Relaxed structures: CaFI on MoO3

In the stack, the two sheets are strained by up to about 3% to share a cell.

The stack (Ca16F16I16Mo18O54), relaxed in r2SCAN+rVV10:
120
Lattice="11.1395 0 0 0 11.4422 0 0 0 29.3132" pbc="T T F"
O 2.783 0.128 7.004
O 6.496 0.128 7.004
O 10.209 0.128 7.004
O 2.782 3.943 7.004
O 6.497 3.942 7.003
O 10.209 3.942 7.004
O 2.784 7.756 7.004
O 6.496 7.757 7.004
O 10.209 7.756 7.003
Mo 2.783 0.237 8.67
Mo 6.498 0.237 8.67
Mo 10.21 0.237 8.67
Mo 2.783 4.051 8.67
Mo 6.498 4.051 8.669
Mo 10.21 4.051 8.67
Mo 2.786 7.865 8.67
Mo 6.496 7.865 8.67
Mo 10.21 7.865 8.669
O 2.784 1.987 8.938
O 6.497 1.987 8.938
O 10.21 1.987 8.938
O 2.784 5.801 8.938
O 6.497 5.801 8.938
O 10.21 5.801 8.937
O 2.784 9.614 8.938
O 6.497 9.615 8.938
O 10.21 9.615 8.937
O 0.927 0.004 9.193
O 4.641 0.004 9.195
O 8.354 0.004 9.194
O 0.927 3.818 9.194
O 4.641 3.819 9.192
O 8.354 3.818 9.194
O 0.928 7.633 9.193
O 4.641 7.632 9.194
O 8.353 7.632 9.193
O 2.783 3.808 11.088
O 6.499 3.808 11.087
O 10.211 3.807 11.093
O 2.786 7.622 11.091
O 6.497 7.622 11.092
O 10.211 7.622 11.079
O 2.784 11.436 11.089
O 6.499 11.436 11.089
O 10.211 11.436 11.092
O 4.641 1.825 11.337
O 0.928 5.638 11.347
O 4.641 5.642 11.35
O 8.354 5.639 11.348
O 0.929 9.456 11.345
O 8.354 9.455 11.347
O 0.928 1.826 11.352
O 8.355 1.826 11.35
O 4.641 9.452 11.353
Mo 0.928 3.578 11.616
Mo 4.642 3.574 11.601
Mo 8.355 3.577 11.614
Mo 0.927 7.39 11.6
Mo 4.642 7.392 11.619
Mo 8.356 7.391 11.605
Mo 0.928 11.205 11.615
Mo 4.642 11.206 11.605
Mo 8.355 11.205 11.614
O 0.934 3.687 13.284
O 4.647 3.672 13.269
O 8.348 3.684 13.283
O 0.909 7.506 13.267
O 4.642 7.496 13.288
O 8.377 7.503 13.272
O 0.93 11.307 13.284
O 4.645 11.33 13.272
O 8.354 11.31 13.283
I 1.707 1.603 16.467
I 7.268 1.603 16.462
I 4.485 4.473 16.505
I 10.059 4.466 16.467
I 1.714 7.319 16.504
I 7.261 7.319 16.491
I 4.485 10.171 16.49
I 10.059 10.178 16.461
Ca 4.488 1.601 18.133
Ca 10.058 1.601 18.131
Ca 1.704 4.462 18.135
Ca 7.272 4.463 18.134
Ca 4.488 7.322 18.138
Ca 10.058 7.322 18.133
Ca 1.704 10.182 18.134
Ca 7.272 10.181 18.133
F 0.31 0.172 19.394
F 3.095 0.173 19.397
F 5.881 0.173 19.395
F 8.666 0.172 19.393
F 0.31 3.031 19.395
F 3.094 3.03 19.398
F 5.882 3.03 19.397
F 8.666 3.031 19.394
F 0.309 5.892 19.398
F 3.094 5.892 19.405
F 5.882 5.892 19.403
F 8.666 5.892 19.396
F 0.309 8.755 19.397
F 3.095 8.755 19.403
F 5.881 8.755 19.401
F 8.666 8.754 19.395
Ca 1.704 1.601 20.656
Ca 7.273 1.601 20.656
Ca 4.489 4.461 20.654
Ca 10.059 4.461 20.656
Ca 1.704 7.322 20.654
Ca 7.273 7.322 20.655
Ca 4.489 10.182 20.655
Ca 10.058 10.182 20.656
I 4.488 1.601 22.315
I 10.057 1.601 22.314
I 1.702 4.461 22.316
I 7.273 4.461 22.315
I 4.488 7.322 22.316
I 10.057 7.322 22.315
I 1.702 10.183 22.315
I 7.273 10.183 22.315
